Relaxed surfaces of CaThY6C10 (P2/m)

Miller indices refer to the conventional cell with roughly a = 13.8 Å, b = 3.7 Å, c = 13.3 Å, beta = 119.5°. A slab's termination, or an adsorbate's site, needn't be the most stable one. Unless it was free, the lattice is the bulk crystal's, which may come from another functional.

A (001) slab (20 C, 2 Ca, 2 Th and 12 Y atoms), relaxed in RPBE:
36
Lattice="3.7303 0 0 0 13.9521 0 0 0 26.0933" pbc="T T F"
C 1.865 10.598 7.884
C 1.865 11.878 7.911
Ca 0 3.586 8.331
Y 1.865 8.25 8.622
Th 1.865 0.339 8.881
C 1.865 5.816 8.964
C 1.865 4.651 9.579
Y 0 11.056 9.644
C 0 1.591 10.038
C 0 8.653 10.143
Y 0 6.211 10.747
C 1.865 12.636 10.687
Y 1.865 2.904 11.296
C 1.865 11.569 11.522
Y 1.865 8.987 11.858
Y 0 13.835 11.869
C 1.865 6.593 12.39
C 1.865 5.288 12.704
C 1.865 1.391 13.39
C 1.865 0.085 13.704
Y 0 6.795 14.225
Y 1.865 11.644 14.236
C 1.865 9.062 14.571
Y 1.865 3.775 14.798
Y 0 0.468 15.346
C 1.865 7.994 15.407
C 0 11.978 15.951
C 0 5.088 16.056
Y 0 9.575 16.449
C 1.865 2.028 16.514
C 1.865 0.863 17.13
Th 1.865 6.339 17.212
Y 1.865 12.381 17.471
Ca 0 3.093 17.763
C 1.865 8.752 18.182
C 1.865 10.032 18.21

A (001) slab with N added as an adsorbate (40 C, 4 Ca, 1 N, 4 Th and 24 Y atoms), relaxed in RPBE with the first 48 atoms held:
73
Lattice="7.4605 0 0 0 13.9521 0 0 0 26.0933" pbc="T T F"
C 1.865 10.598 6.634
C 5.595 10.598 6.634
C 1.865 11.878 6.661
C 5.595 11.878 6.661
Ca 0 3.586 7.081
Ca 3.73 3.586 7.081
Y 1.865 8.25 7.372
Y 5.595 8.25 7.372
Th 1.865 0.339 7.631
Th 5.595 0.339 7.631
C 1.865 5.816 7.714
C 5.595 5.816 7.714
C 1.865 4.651 8.329
C 5.595 4.651 8.329
Y 0 11.056 8.394
Y 3.73 11.056 8.394
C 0 1.591 8.788
C 3.73 1.591 8.788
C 0 8.653 8.893
C 3.73 8.653 8.893
C 1.865 12.636 9.437
C 5.595 12.636 9.437
Y 0 6.211 9.497
Y 3.73 6.211 9.497
Y 1.865 2.904 10.046
Y 5.595 2.904 10.046
C 1.865 11.569 10.272
C 5.595 11.569 10.272
Y 1.865 8.987 10.608
Y 5.595 8.987 10.608
Y 0 13.835 10.619
Y 3.73 13.835 10.619
C 1.865 6.593 11.14
C 5.595 6.593 11.14
C 1.865 5.288 11.454
C 5.595 5.288 11.454
C 1.865 1.391 12.14
C 5.595 1.391 12.14
C 1.865 0.085 12.454
C 5.595 0.085 12.454
Y 0 6.795 12.975
Y 3.73 6.795 12.975
Y 1.865 11.644 12.986
Y 5.595 11.644 12.986
C 1.865 9.062 13.321
C 5.595 9.062 13.321
Y 1.865 3.775 13.548
Y 5.595 3.775 13.548
Y 3.736 0.45 14.094
Y 7.455 0.449 14.093
C 1.865 8.001 14.121
C 5.595 7.988 14.161
C 3.805 5.079 14.716
C 7.386 5.079 14.716
C 3.732 11.971 14.714
C 7.459 11.971 14.716
C 1.864 1.954 15.166
Y 3.747 9.569 15.217
Y 7.444 9.569 15.217
C 5.596 2.037 15.366
C 1.864 0.836 15.848
Th 5.595 6.345 15.901
C 5.596 0.878 15.956
Th 1.865 6.199 16.128
Y 1.867 12.365 16.224
Y 5.594 12.36 16.23
Ca 0.175 3.116 16.595
Ca 3.556 3.118 16.594
C 1.864 8.744 16.985
C 5.596 8.741 16.959
C 1.865 10.021 16.968
C 5.596 10.022 16.979
N 1.866 4.409 17.326

A (001) slab with N added as an adsorbate (40 C, 4 Ca, 1 N, 4 Th and 24 Y atoms), relaxed in RPBE with the first 48 atoms held:
73
Lattice="7.4605 0 0 0 13.9521 0 0 0 26.0933" pbc="T T F"
C 1.865 10.598 6.634
C 5.595 10.598 6.634
C 1.865 11.878 6.661
C 5.595 11.878 6.661
Ca 0 3.586 7.081
Ca 3.73 3.586 7.081
Y 1.865 8.25 7.372
Y 5.595 8.25 7.372
Th 1.865 0.339 7.631
Th 5.595 0.339 7.631
C 1.865 5.816 7.714
C 5.595 5.816 7.714
C 1.865 4.651 8.329
C 5.595 4.651 8.329
Y 0 11.056 8.394
Y 3.73 11.056 8.394
C 0 1.591 8.788
C 3.73 1.591 8.788
C 0 8.653 8.893
C 3.73 8.653 8.893
C 1.865 12.636 9.437
C 5.595 12.636 9.437
Y 0 6.211 9.497
Y 3.73 6.211 9.497
Y 1.865 2.904 10.046
Y 5.595 2.904 10.046
C 1.865 11.569 10.272
C 5.595 11.569 10.272
Y 1.865 8.987 10.608
Y 5.595 8.987 10.608
Y 0 13.835 10.619
Y 3.73 13.835 10.619
C 1.865 6.593 11.14
C 5.595 6.593 11.14
C 1.865 5.288 11.454
C 5.595 5.288 11.454
C 1.865 1.391 12.14
C 5.595 1.391 12.14
C 1.865 0.085 12.454
C 5.595 0.085 12.454
Y 0 6.795 12.975
Y 3.73 6.795 12.975
Y 1.865 11.644 12.986
Y 5.595 11.644 12.986
C 1.865 9.062 13.321
C 5.595 9.062 13.321
Y 1.865 3.775 13.548
Y 5.595 3.775 13.548
Y 3.73 0.437 14.09
Y 0 0.461 14.108
C 1.87 7.999 14.148
C 5.591 7.999 14.148
C 0 5.002 14.477
C 0 11.979 14.721
C 3.73 11.974 14.708
C 3.73 5.012 14.821
Y 0 9.582 15.228
Y 3.73 9.584 15.219
C 1.831 2.019 15.286
C 5.63 2.019 15.285
C 1.874 0.866 15.908
C 5.586 0.866 15.908
Th 1.747 6.314 16.097
Th 5.714 6.314 16.098
Y 1.868 12.384 16.231
Y 5.593 12.384 16.23
Ca 3.731 3.04 16.427
Ca 0 3.284 16.474
C 1.876 8.781 16.967
C 5.584 8.782 16.967
C 1.867 10.058 16.981
C 5.594 10.059 16.982
N 0 5.458 17.238
